Relaxed structures from a DFT study of these cases:
- tricarbonyl(trimethylenemethane)ruthenium adsorbed on a full inhibitor layer of ethanol (bound by EtOH + OH* → C2H5O* + H2O; 5.9 per nm²) on amorphous HfO2 with 6.7 OH per nm²
- the reaction [C2H5O]* + Ru(tmm)(CO)3 → [C2H5O]Ru(tmm)(CO)2* + CO (Ru(tmm)(CO)3 = tricarbonyl(trimethylenemethane)ruthenium) at a full inhibitor layer of ethanol (bound by EtOH + OH* → C2H5O* + H2O; 5.9 per nm²) on amorphous HfO2 with 6.7 OH per nm²
- the reaction O-H* + Ru(tmm)(CO)3 → O-Ru(CO)3(tmm·H)* (Ru(tmm)(CO)3 = tricarbonyl(trimethylenemethane)ruthenium) at a full inhibitor layer of ethanol (bound by EtOH + OH* → C2H5O* + H2O; 5.9 per nm²) on amorphous HfO2 with 6.7 OH per nm²
- the reaction Ru(tmm)(CO)3 → Ru(tmm)(CO)2* + CO (Ru(tmm)(CO)3 = tricarbonyl(trimethylenemethane)ruthenium) at a full inhibitor layer of ethanol (bound by EtOH + OH* → C2H5O* + H2O; 5.9 per nm²) on amorphous HfO2 with 6.7 OH per nm²
- tricarbonyl(trimethylenemethane)ruthenium adsorbed on a full inhibitor layer of ethanol (bound by EtOH + OH* → C2H5O* + H2O; 5.9 per nm²), less one molecule per cell, on amorphous HfO2 with 6.7 OH per nm²
- the reaction O-H* + Ru(tmm)(CO)3 → O-Ru(CO)3(tmm·H)* (Ru(tmm)(CO)3 = tricarbonyl(trimethylenemethane)ruthenium) at a full inhibitor layer of ethanol (bound by EtOH + OH* → C2H5O* + H2O; 5.9 per nm²), less one molecule per cell, on amorphous HfO2 with 6.7 OH per nm²
- the reaction Ru(tmm)(CO)3 → Ru(tmm)(CO)2* + CO (Ru(tmm)(CO)3 = tricarbonyl(trimethylenemethane)ruthenium) at a full inhibitor layer of ethanol (bound by EtOH + OH* → C2H5O* + H2O; 5.9 per nm²), less one molecule per cell, on amorphous HfO2 with 6.7 OH per nm²
- the reaction [C2H5O]* + Ru(tmm)(CO)3 → [C2H5O]Ru(tmm)(CO)2* + CO (Ru(tmm)(CO)3 = tricarbonyl(trimethylenemethane)ruthenium) at a full inhibitor layer of ethanol (bound by EtOH + OH* → C2H5O* + H2O; 5.9 per nm²), less one molecule per cell, on amorphous HfO2 with 6.7 OH per nm²

They can include metastable forms and reference structures, such as a clean host or a free molecule. Learned potentials proposed many of the starting structures, and made any amorphous part.

A slab (C21H48Hf28O66Ru), relaxed in r2SCAN+rVV10 with the first 49 atoms held:
164
Lattice="11.0452 0 0 -0.3012 10.8186 0 0 0 32.5" pbc="T T F"
H 3.936 6.808 6
O 4.147 7.473 6.655
H 0.503 1.544 7.021
H 2.618 3.776 7.005
O 1.034 0.885 7.479
O 1.971 3.436 7.627
H 6.892 8.544 7.691
O 1.544 9.102 7.869
O 9.528 8.735 8.066
Hf 3.057 7.979 8.209
H 4.377 10.627 8.22
O 2.018 6.307 8.3
O 4.565 9.685 8.312
O 6.901 8.257 8.61
Hf -0.088 9.996 8.559
O 10.165 4.413 8.75
Hf 2.333 1.742 8.914
O 4.261 1.958 8.916
Hf 1.026 4.792 8.981
H 6.879 6.044 8.958
O 9.872 0.572 9.287
O 6.962 5.309 9.578
O 7.571 2.533 9.751
Hf 8.725 8.243 9.782
O 1.72 0.124 9.932
Hf 5.617 9.168 10.042
O 1.548 3.061 10.13
Hf 8.717 4.309 10.109
O 3.958 7.954 10.117
Hf 5.618 2.347 10.356
O 9.403 6.454 10.389
O 10.53 9.066 10.431
O 5.564 0.263 10.567
Hf 8.797 1.012 10.78
O 7.66 9.826 10.836
O 0.983 5.385 10.872
O 5.046 4.194 10.951
O 6.887 7.56 10.973
O 9.74 2.813 11.216
Hf 6.206 5.764 11.69
O 1.466 8.172 11.661
Hf 0.733 10.249 11.7
Hf -0.152 6.857 11.828
Hf 0.517 3.438 11.92
O 7.726 4.499 11.956
O 4.279 2.079 12.061
O 6.846 1.814 12.203
Hf 3.387 7.977 12.179
O 5.192 9.052 12.168
O 9.967 0.188 12.262
O 1.004 1.495 12.357
O 4.169 6.121 12.353
Hf 5.175 0.304 12.647
O 10.267 5.039 12.566
O 2.784 10.19 12.567
Hf 4.041 3.95 12.809
O 9.396 8.111 12.806
Hf 7.366 8.665 12.764
O 2.072 4.044 13.165
O 6.753 6.865 13.465
O 6.719 10.453 13.476
Hf 7.437 3.158 13.592
O 5.778 4.329 13.639
O 0.437 9.912 13.729
O 0.406 6.869 13.883
Hf 10.769 1.071 13.99
O -0.067 3.156 14.178
O 3.013 8.097 14.249
O 8.839 1.765 14.321
Hf 10.231 5.146 14.54
O 4.485 0.014 14.554
Hf 10.142 8.611 14.738
O 3.823 2.76 14.843
Hf 2.248 10.08 14.755
O 6.455 1.861 14.922
O 8.273 4.708 14.854
O 7.882 8.724 14.914
Hf 7.879 0.163 15.141
O 1.52 1.226 15.095
Hf 1.862 3.33 15.109
H 5.535 5.116 15.086
O 3.214 5.198 15.272
Hf 7.489 6.613 15.412
Hf 1.907 6.799 15.353
O 9.588 10.519 15.38
O 9.526 6.827 15.556
O 0.748 5.048 15.75
Hf 4.819 1.45 15.945
O 0.978 8.617 15.85
O 5.704 5.543 15.975
O 3.052 10.788 16.689
O 6.593 0.226 16.783
H 7.758 2.717 17.132
Hf 4.032 4.889 17.122
O 2.387 3.494 17.211
O 2.777 6.61 17.315
O 7.477 7.063 17.345
O 5.053 3.001 17.423
H 0.515 2.67 17.492
H 1.898 1.029 17.695
H 7.374 4.349 17.666
H 6.546 9.204 17.69
C 2.468 0.104 17.807
H 0.626 4.402 17.801
H 9.274 7.941 17.837
H 1.445 10.1 17.772
C 1.144 3.456 17.948
H 0.226 7.171 17.891
C 7.409 3.307 17.982
H 5.774 6.081 18.027
C 6.516 10.262 17.964
H 8.676 10.459 18.009
H 2.444 8.406 18.23
H 9.494 5.505 18.329
C 8.442 7.391 18.305
C 6.051 2.842 18.455
C 2.303 7.349 18.454
H 5.667 10.407 18.637
C 7.809 10.683 18.639
H 6.079 1.788 18.745
H 4.73 8.092 18.678
H 8.139 3.224 18.791
C 0.867 7.048 18.764
H 8.108 0.933 18.852
C 8.972 6.167 19.024
H 8.005 8.069 19.047
C 3.234 0.101 19.109
H 0.761 6.033 19.147
C 5.397 6.062 19.069
H 3.89 0.975 19.181
O 4.265 5.204 19.211
H 3.542 10.019 19.204
H 5.717 3.399 19.333
H 2.911 7.079 19.31
C 1.342 3.185 19.409
H 8.154 5.609 19.477
C 5.199 7.515 19.472
H 0.517 7.731 19.542
H 1.809 2.222 19.595
H 6.229 5.624 19.623
H 7.943 10.152 19.583
H 6.17 7.963 19.678
H 1.971 3.961 19.845
H 9.654 6.453 19.823
H 0.374 3.207 19.919
H 2.555 0.137 19.962
H 4.603 7.588 20.382
H 7.112 4.313 21.155
Ru 4.26 4.687 21.546
C 3.556 2.956 21.555
H 6.415 6.655 21.63
O 3.2 1.889 21.815
C 2.63 5.589 21.818
C 6.383 3.983 21.889
O 1.643 6.124 22.082
H 6.464 2.947 22.198
C 5.704 6.269 22.35
C 5.873 4.938 22.819
C 9.331 5.865 22.76
H 5.245 7 23.005
C 4.779 4.456 23.62
O 9.597 5.214 23.639
H 4.798 3.428 23.962
H 4.279 5.154 24.281

A slab (C20H48Hf28O65Ru), relaxed in r2SCAN+rVV10 with the first 49 atoms held:
162
Lattice="11.0452 0 0 -0.3012 10.8186 0 0 0 32.5" pbc="T T F"
H 3.936 6.808 6
O 4.147 7.473 6.655
H 0.503 1.544 7.021
H 2.618 3.776 7.005
O 1.034 0.885 7.479
O 1.971 3.436 7.627
H 6.892 8.544 7.691
O 1.544 9.102 7.869
O 9.528 8.735 8.066
Hf 3.057 7.979 8.209
H 4.377 10.627 8.22
O 2.018 6.307 8.3
O 4.565 9.685 8.312
O 6.901 8.257 8.61
Hf -0.088 9.996 8.559
O 10.165 4.413 8.75
Hf 2.333 1.742 8.914
O 4.261 1.958 8.916
Hf 1.026 4.792 8.981
H 6.879 6.044 8.958
O 9.872 0.572 9.287
O 6.962 5.309 9.578
O 7.571 2.533 9.751
Hf 8.725 8.243 9.782
O 1.72 0.124 9.932
Hf 5.617 9.168 10.042
O 1.548 3.061 10.13
Hf 8.717 4.309 10.109
O 3.958 7.954 10.117
Hf 5.618 2.347 10.356
O 9.403 6.454 10.389
O 10.53 9.066 10.431
O 5.564 0.263 10.567
Hf 8.797 1.012 10.78
O 7.66 9.826 10.836
O 0.983 5.385 10.872
O 5.046 4.194 10.951
O 6.887 7.56 10.973
O 9.74 2.813 11.216
Hf 6.206 5.764 11.69
O 1.466 8.172 11.661
Hf 0.733 10.249 11.7
Hf -0.152 6.857 11.828
Hf 0.517 3.438 11.92
O 7.726 4.499 11.956
O 4.279 2.079 12.061
O 6.846 1.814 12.203
Hf 3.387 7.977 12.179
O 5.192 9.052 12.168
O 9.967 0.188 12.262
O 1.004 1.495 12.356
O 4.17 6.121 12.354
Hf 5.176 0.304 12.647
O 10.267 5.04 12.566
O 2.784 10.19 12.566
Hf 4.041 3.95 12.809
O 9.395 8.112 12.807
Hf 7.366 8.664 12.765
O 2.072 4.044 13.164
O 6.755 6.864 13.466
O 6.719 10.452 13.477
Hf 7.437 3.159 13.593
O 5.778 4.329 13.639
O 0.436 9.912 13.729
O 0.406 6.87 13.882
Hf 10.769 1.071 13.99
O -0.067 3.156 14.177
O 3.014 8.098 14.248
O 8.839 1.765 14.321
Hf 10.231 5.147 14.539
O 4.485 0.014 14.554
Hf 10.143 8.611 14.739
O 3.822 2.76 14.841
Hf 2.248 10.081 14.754
O 6.455 1.861 14.923
O 8.273 4.708 14.855
O 7.881 8.722 14.918
Hf 7.879 0.163 15.141
O 1.519 1.226 15.095
Hf 1.862 3.33 15.108
H 5.535 5.12 15.084
O 3.214 5.198 15.27
Hf 7.49 6.613 15.415
Hf 1.908 6.799 15.351
O 9.587 10.519 15.38
O 9.528 6.827 15.558
O 0.749 5.048 15.748
O 0.978 8.618 15.849
Hf 4.819 1.451 15.945
O 5.704 5.546 15.974
O 3.052 10.79 16.689
O 6.593 0.226 16.783
H 7.758 2.737 17.138
Hf 4.032 4.89 17.121
O 2.387 3.495 17.209
O 2.776 6.611 17.312
O 5.054 3.003 17.42
O 7.483 7.046 17.353
H 0.513 2.675 17.488
H 1.896 1.028 17.695
H 7.369 4.363 17.686
H 6.546 9.206 17.696
C 2.469 0.105 17.807
H 0.628 4.406 17.799
H 9.277 7.932 17.844
H 1.448 10.099 17.774
C 1.144 3.459 17.945
H 0.225 7.17 17.881
C 7.406 3.318 17.992
H 5.76 6.083 18.023
C 6.516 10.265 17.966
H 8.676 10.462 18.01
H 2.444 8.407 18.23
C 8.439 7.395 18.315
H 9.493 5.51 18.399
C 6.048 2.844 18.457
C 2.3 7.35 18.451
H 5.667 10.412 18.64
C 7.809 10.689 18.639
H 6.079 1.789 18.741
H 4.728 8.093 18.694
H 8.108 0.94 18.844
H 8.133 3.229 18.803
C 0.863 7.05 18.758
H 7.995 8.091 19.035
C 3.236 0.105 19.108
H 0.754 6.038 19.145
C 5.388 6.056 19.068
C 8.96 6.187 19.07
H 3.89 0.98 19.179
O 4.256 5.2 19.21
H 3.545 10.024 19.203
H 5.706 3.395 19.336
H 2.905 7.076 19.309
C 1.339 3.186 19.407
H 8.137 5.637 19.522
C 5.195 7.508 19.483
H 0.511 7.738 19.531
H 1.81 2.225 19.591
H 6.222 5.612 19.614
H 7.944 10.165 19.587
H 6.169 7.951 19.692
H 1.963 3.964 19.846
H 0.37 3.203 19.914
H 9.634 6.492 19.87
H 2.558 0.141 19.962
H 4.6 7.574 20.393
H 7.106 4.276 21.172
Ru 4.253 4.679 21.548
C 3.532 2.955 21.555
H 6.425 6.621 21.633
O 3.166 1.891 21.819
C 2.637 5.61 21.808
C 6.367 3.953 21.898
O 1.658 6.166 22.055
H 6.437 2.917 22.207
C 5.709 6.245 22.353
C 5.864 4.913 22.826
H 5.259 6.983 23.006
C 4.762 4.444 23.624
H 4.768 3.415 23.965
H 4.267 5.147 24.282

A slab (C21H48Hf28O66Ru), relaxed in r2SCAN+rVV10 with the first 49 atoms held:
164
Lattice="11.0452 0 0 -0.3012 10.8186 0 0 0 32.5" pbc="T T F"
H 3.936 6.808 6
O 4.147 7.473 6.655
H 0.503 1.544 7.021
H 2.618 3.776 7.005
O 1.034 0.885 7.479
O 1.971 3.436 7.627
H 6.892 8.544 7.691
O 1.544 9.102 7.869
O 9.528 8.735 8.066
Hf 3.057 7.979 8.209
H 4.377 10.627 8.22
O 2.018 6.307 8.3
O 4.565 9.685 8.312
O 6.901 8.257 8.61
Hf -0.088 9.996 8.559
O 10.165 4.413 8.75
Hf 2.333 1.742 8.914
O 4.261 1.958 8.916
Hf 1.026 4.792 8.981
H 6.879 6.044 8.958
O 9.872 0.572 9.287
O 6.962 5.309 9.578
O 7.571 2.533 9.751
Hf 8.725 8.243 9.782
O 1.72 0.124 9.932
Hf 5.617 9.168 10.042
O 1.548 3.061 10.13
Hf 8.717 4.309 10.109
O 3.958 7.954 10.117
Hf 5.618 2.347 10.356
O 9.403 6.454 10.389
O 10.53 9.066 10.431
O 5.564 0.263 10.567
Hf 8.797 1.012 10.78
O 7.66 9.826 10.836
O 0.983 5.385 10.872
O 5.046 4.194 10.951
O 6.887 7.56 10.973
O 9.74 2.813 11.216
Hf 6.206 5.764 11.69
O 1.466 8.172 11.661
Hf 0.733 10.249 11.7
Hf -0.152 6.857 11.828
Hf 0.517 3.438 11.92
O 7.726 4.499 11.956
O 4.279 2.079 12.061
O 6.846 1.814 12.203
Hf 3.387 7.977 12.179
O 5.192 9.052 12.168
O 9.965 0.187 12.264
O 4.171 6.122 12.349
O 1 1.492 12.356
Hf 5.174 0.303 12.645
O 10.271 5.037 12.572
O 2.783 10.195 12.562
Hf 4.036 3.959 12.815
O 9.399 8.115 12.816
Hf 7.369 8.659 12.766
O 2.067 4.013 13.157
O 6.768 6.861 13.466
O 6.72 10.445 13.483
Hf 7.454 3.154 13.587
O 5.789 4.322 13.63
O 0.44 9.915 13.73
O 0.41 6.861 13.878
Hf 10.774 1.072 13.99
O -0.064 3.156 14.192
O 3.016 8.113 14.242
O 8.846 1.762 14.317
Hf 10.243 5.14 14.549
O 4.481 0.01 14.553
Hf 10.153 8.614 14.746
O 8.289 4.709 14.846
Hf 2.246 10.087 14.757
O 6.472 1.855 14.925
O 3.836 2.777 14.867
O 7.886 8.719 14.94
H 5.637 5.096 14.972
Hf 7.882 0.16 15.144
O 1.527 1.232 15.098
Hf 1.864 3.338 15.119
O 3.223 5.217 15.148
Hf 1.917 6.794 15.327
Hf 7.518 6.624 15.428
O 9.593 10.519 15.382
O 9.551 6.829 15.568
O 0.755 5.037 15.782
O 0.986 8.623 15.845
Hf 4.831 1.442 15.942
O 5.764 5.53 15.882
O 3.051 10.815 16.714
O 6.579 0.186 16.775
Hf 4.138 4.91 16.979
H 7.791 2.859 17.191
O 2.464 3.548 17.195
O 2.855 6.623 17.223
O 5.085 2.983 17.381
O 7.478 6.954 17.398
H 1.915 1.114 17.685
H 6.49 9.155 17.683
C 2.466 0.18 17.822
H 7.314 4.432 17.831
H 9.193 8.055 17.764
H 2.923 8.579 17.814
H 1.429 10.187 17.812
H 0.916 4.625 18.036
C 6.467 10.215 17.958
H 8.625 10.396 18.036
H 0.736 2.872 18.095
C 7.387 3.37 18.069
H 9.764 5.657 18.147
C 1.458 3.693 18.211
H 0.599 7.723 18.197
C 8.479 7.391 18.28
C 2.746 7.6 18.264
C 6.035 2.811 18.442
H 5.608 10.37 18.617
H 6.107 1.746 18.674
C 7.751 10.625 18.655
O 4.792 5.451 18.764
H 8.051 0.875 18.869
H 8.089 3.248 18.899
C 9.243 6.242 18.91
C 1.392 7.542 18.925
H 3.534 7.402 18.984
C 3.219 0.203 19.137
H 8.022 7.988 19.077
H 3.946 1.02 19.159
H 5.634 3.298 19.331
H 5.876 7.762 19.278
H 3.451 10.085 19.309
H 1.234 6.564 19.385
H 8.57 5.579 19.454
C 2.053 3.67 19.6
H 9.981 6.625 19.617
H 7.865 10.096 19.603
H 2.741 4.508 19.744
H 1.321 8.303 19.707
H 2.6 2.747 19.788
H 6.563 5.324 19.752
C 5.561 5.744 19.863
H 2.525 0.356 19.968
C 5.652 7.222 20.198
H 1.259 3.753 20.346
H 4.726 7.601 20.629
H 5.058 5.232 20.767
H 6.458 7.395 20.912
O 6.658 1.556 21.347
C 6.227 2.582 21.647
C 2.543 6.584 21.944
Ru 5.574 4.203 22.342
H 7.784 6.038 22.272
C 3.808 3.584 22.549
O 1.704 6.346 22.658
O 2.762 3.169 22.792
C 7.567 5.139 22.837
H 8.375 4.424 22.923
H 5.586 6.961 23.114
C 5.456 6.034 23.66
C 6.578 5.181 23.862
C 6.217 3.874 24.366
H 4.649 6.011 24.381
H 6.994 3.127 24.471
H 5.403 3.803 25.078

A slab (C19H44Hf28O66Ru), relaxed in r2SCAN+rVV10 with the first 49 atoms held:
158
Lattice="11.0452 0 0 -0.3012 10.8186 0 0 0 30" pbc="T T F"
H 3.936 6.808 6
O 4.147 7.473 6.655
H 0.503 1.544 7.021
H 2.618 3.776 7.005
O 1.034 0.885 7.479
O 1.971 3.436 7.627
H 6.892 8.544 7.691
O 1.544 9.102 7.87
O 9.528 8.735 8.066
Hf 3.057 7.979 8.209
H 4.377 10.627 8.22
O 2.018 6.307 8.3
O 4.565 9.685 8.312
O 6.901 8.257 8.61
Hf -0.088 9.996 8.559
O 10.165 4.413 8.75
Hf 2.333 1.742 8.914
O 4.261 1.958 8.916
Hf 1.026 4.792 8.981
H 6.879 6.044 8.958
O 9.872 0.572 9.287
O 6.962 5.309 9.578
O 7.571 2.533 9.751
Hf 8.725 8.243 9.782
O 1.72 0.124 9.932
Hf 5.617 9.168 10.042
O 1.548 3.061 10.13
Hf 8.717 4.309 10.109
O 3.958 7.954 10.117
Hf 5.618 2.347 10.356
O 9.403 6.454 10.389
O 10.53 9.066 10.431
O 5.564 0.263 10.567
Hf 8.797 1.012 10.78
O 7.66 9.826 10.836
O 0.983 5.385 10.872
O 5.046 4.194 10.951
O 6.887 7.56 10.973
O 9.74 2.813 11.216
Hf 6.206 5.764 11.69
O 1.466 8.172 11.661
Hf 0.733 10.249 11.7
Hf -0.152 6.857 11.828
Hf 0.517 3.438 11.92
O 7.726 4.499 11.956
O 4.279 2.079 12.061
O 6.846 1.814 12.203
Hf 3.387 7.977 12.179
O 5.192 9.052 12.168
O 9.976 0.179 12.251
O 1.003 1.493 12.356
O 4.173 6.12 12.351
O 2.789 10.19 12.549
Hf 5.158 0.295 12.634
O 10.278 5.039 12.581
Hf 4.037 3.96 12.816
O 9.401 8.108 12.803
Hf 7.372 8.685 12.76
O 2.068 4.004 13.154
O 6.751 6.881 13.461
O 6.706 10.462 13.507
Hf 7.47 3.148 13.591
O 5.796 4.307 13.624
O 0.452 9.91 13.727
O 0.402 6.869 13.893
Hf 10.778 1.068 13.987
O -0.064 3.159 14.203
O 3.018 8.121 14.245
O 8.852 1.743 14.282
O 4.458 0.065 14.536
Hf 10.241 5.146 14.56
Hf 10.155 8.604 14.739
O 8.289 4.71 14.831
Hf 2.242 10.095 14.759
O 3.852 2.792 14.884
O 7.904 8.735 14.891
H 5.667 5.038 14.953
O 1.532 1.234 15.101
O 6.545 1.89 15.053
Hf 1.867 3.345 15.121
O 3.215 5.217 15.136
Hf 7.891 0.157 15.169
Hf 1.925 6.798 15.337
Hf 7.484 6.652 15.39
O 9.608 10.506 15.35
O 9.517 6.832 15.591
O 0.755 5.043 15.797
O 5.783 5.49 15.859
O 0.991 8.627 15.86
Hf 4.842 1.449 15.958
O 3.061 10.807 16.709
O 6.135 10.792 16.7
H 7.754 3.368 17
Hf 4.167 4.888 16.968
H 5.886 9.912 17.009
O 2.479 3.529 17.194
O 2.904 6.632 17.208
O 7.214 7.292 17.265
O 5.125 2.963 17.425
O 9.011 1.067 17.623
H 8.771 8.628 17.573
H 2.983 8.604 17.728
H 1.989 1.079 17.797
C 2.567 0.151 17.88
H 7.147 4.745 17.922
H 1.544 10.146 17.929
C 7.393 3.686 17.979
H 9.572 6.291 18.04
H 0.746 2.866 18.094
H 0.95 4.617 18.056
C 8.142 7.9 18.122
C 1.482 3.675 18.215
C 2.916 7.635 18.224
C 6.183 2.877 18.394
H 6.448 1.819 18.508
H 0.787 7.725 18.458
H 8.203 3.567 18.702
O 4.833 5.425 18.713
C 8.954 0.918 18.759
C 9.038 6.871 18.796
H 3.814 7.501 18.826
H 7.604 8.479 18.887
C 3.449 0.177 19.114
H 4.125 1.037 19.088
C 1.671 7.558 19.076
H 3.754 10.091 19.181
H 5.789 3.227 19.354
H 8.443 6.187 19.403
H 9.778 7.348 19.438
H 5.773 7.049 19.531
C 2.093 3.634 19.597
H 1.585 6.578 19.553
H 2.839 4.422 19.705
H 2.58 2.678 19.796
C 5.516 6.011 19.781
H 10.62 9.64 19.795
H 6.468 5.482 19.929
H 1.699 8.319 19.861
H 2.85 0.252 20.026
H 0.635 1.147 20.121
H 1.316 3.796 20.347
Ru 8.925 0.666 20.649
C 10.027 9.741 20.697
C 6.988 10.491 20.722
O 6.025 9.875 20.787
C 0.025 1.193 21.015
H 3.762 6.479 20.964
C 4.716 5.958 21.07
H 9.574 8.834 21.075
C 8.179 2.355 21.152
H 4.513 4.924 21.357
O 7.767 3.364 21.503
H 0.165 2.064 21.643
C 10.33 10.791 21.616
H 5.278 6.432 21.878
C 9.695 0.127 22.686
H 8.934 10.06 23.107
H 9.8 0.973 23.353

A slab (C19H44Hf28O66Ru), relaxed in r2SCAN+rVV10 with the first 49 atoms held:
158
Lattice="11.0452 0 0 -0.3012 10.8186 0 0 0 30" pbc="T T F"
H 3.936 6.808 6
O 4.147 7.473 6.655
H 0.503 1.544 7.021
H 2.618 3.776 7.005
O 1.034 0.885 7.479
O 1.971 3.436 7.627
H 6.892 8.544 7.691
O 1.544 9.102 7.87
O 9.528 8.735 8.066
Hf 3.057 7.979 8.209
H 4.377 10.627 8.22
O 2.018 6.307 8.3
O 4.565 9.685 8.312
O 6.901 8.257 8.61
Hf -0.088 9.996 8.559
O 10.165 4.413 8.75
Hf 2.333 1.742 8.914
O 4.261 1.958 8.916
Hf 1.026 4.792 8.981
H 6.879 6.044 8.958
O 9.872 0.572 9.287
O 6.962 5.309 9.578
O 7.571 2.533 9.751
Hf 8.725 8.243 9.782
O 1.72 0.124 9.932
Hf 5.617 9.168 10.042
O 1.548 3.061 10.13
Hf 8.717 4.309 10.109
O 3.958 7.954 10.117
Hf 5.618 2.347 10.356
O 9.403 6.454 10.389
O 10.53 9.066 10.431
O 5.564 0.263 10.567
Hf 8.797 1.012 10.78
O 7.66 9.826 10.836
O 0.983 5.385 10.872
O 5.046 4.194 10.951
O 6.887 7.56 10.973
O 9.74 2.813 11.216
Hf 6.206 5.764 11.69
O 1.466 8.172 11.661
Hf 0.733 10.249 11.7
Hf -0.152 6.857 11.828
Hf 0.517 3.438 11.92
O 7.726 4.499 11.956
O 4.279 2.079 12.061
O 6.846 1.814 12.203
Hf 3.387 7.977 12.179
O 5.192 9.052 12.168
O 9.974 0.18 12.254
O 1.003 1.494 12.358
O 4.175 6.121 12.352
O 2.788 10.187 12.547
Hf 5.155 0.295 12.632
O 10.281 5.041 12.587
Hf 4.038 3.959 12.818
O 9.403 8.106 12.804
Hf 7.375 8.687 12.756
O 2.069 4.009 13.154
O 6.753 6.883 13.462
O 6.707 10.464 13.498
Hf 7.474 3.15 13.589
O 5.799 4.31 13.623
O 0.451 9.911 13.729
O 0.397 6.872 13.903
Hf 10.78 1.069 13.991
O -0.063 3.16 14.205
O 3.016 8.118 14.246
O 8.854 1.746 14.288
O 4.456 0.066 14.53
Hf 10.24 5.15 14.568
Hf 10.155 8.605 14.743
O 8.29 4.71 14.83
Hf 2.242 10.091 14.763
O 3.854 2.796 14.868
O 7.906 8.74 14.879
O 6.544 1.891 15.042
H 5.682 5.018 14.96
O 1.535 1.235 15.105
Hf 1.868 3.345 15.118
O 3.219 5.219 15.141
Hf 7.887 0.157 15.159
Hf 1.925 6.797 15.345
Hf 7.475 6.66 15.385
O 9.606 10.511 15.357
O 9.509 6.838 15.61
O 0.758 5.039 15.803
Hf 4.841 1.454 15.947
O 5.795 5.475 15.866
O 0.994 8.628 15.864
O 3.08 10.794 16.7
O 6.126 10.798 16.682
H 7.814 3.361 17
Hf 4.171 4.884 16.97
H 5.862 9.916 16.971
O 2.5 3.508 17.187
O 2.896 6.614 17.222
O 7.121 7.368 17.224
O 5.154 2.967 17.411
H 8.503 8.904 17.363
H 2.938 8.573 17.783
C 2.649 0.127 17.913
O 9.019 0.863 17.854
H 2.07 1.055 17.873
H 7.209 4.74 17.925
H 0.753 2.813 18.033
C 7.439 3.676 17.974
C 7.91 8.223 17.999
H 1.628 10.124 17.999
H 0.976 4.563 18.101
C 1.496 3.606 18.208
H 9.502 6.815 18.312
C 2.873 7.595 18.26
C 6.219 2.87 18.37
H 6.488 1.812 18.464
H 0.736 7.64 18.456
H 7.255 8.875 18.601
H 8.229 3.534 18.716
O 4.836 5.405 18.723
H 3.761 7.457 18.876
C 8.857 7.461 18.911
C 9.056 0.846 18.999
H 4.271 1.014 19.025
C 3.608 0.146 19.09
C 1.613 7.489 19.087
H 3.925 10.063 19.099
H 5.83 3.204 19.338
H 9.489 8.152 19.477
C 2.096 3.469 19.59
H 1.54 6.509 19.565
H 8.303 6.837 19.616
H 5.748 7.038 19.552
H 2.584 2.503 19.72
H 2.838 4.251 19.76
C 5.519 5.989 19.788
H 6.489 5.486 19.914
H 1.608 8.253 19.869
H 3.072 0.203 20.038
H 1.314 3.572 20.346
H 6.299 0.698 20.54
H 7.208 9.38 20.636
Ru 9.126 0.907 20.911
C 9.516 2.776 21.019
H 3.767 6.396 20.995
C 10.91 0.247 21.079
O 9.714 3.897 21.132
C 4.734 5.897 21.085
O 0.608 10.624 21.234
C 6.927 1.065 21.342
H 4.553 4.853 21.352
C 7.812 9.788 21.437
H 6.635 2.011 21.782
H 5.29 6.368 21.898
H 8.459 9.086 21.949
C 7.64 0.118 22.142
C 8.569 0.683 23.07
H 9.223 0.02 23.622
H 8.32 1.62 23.554
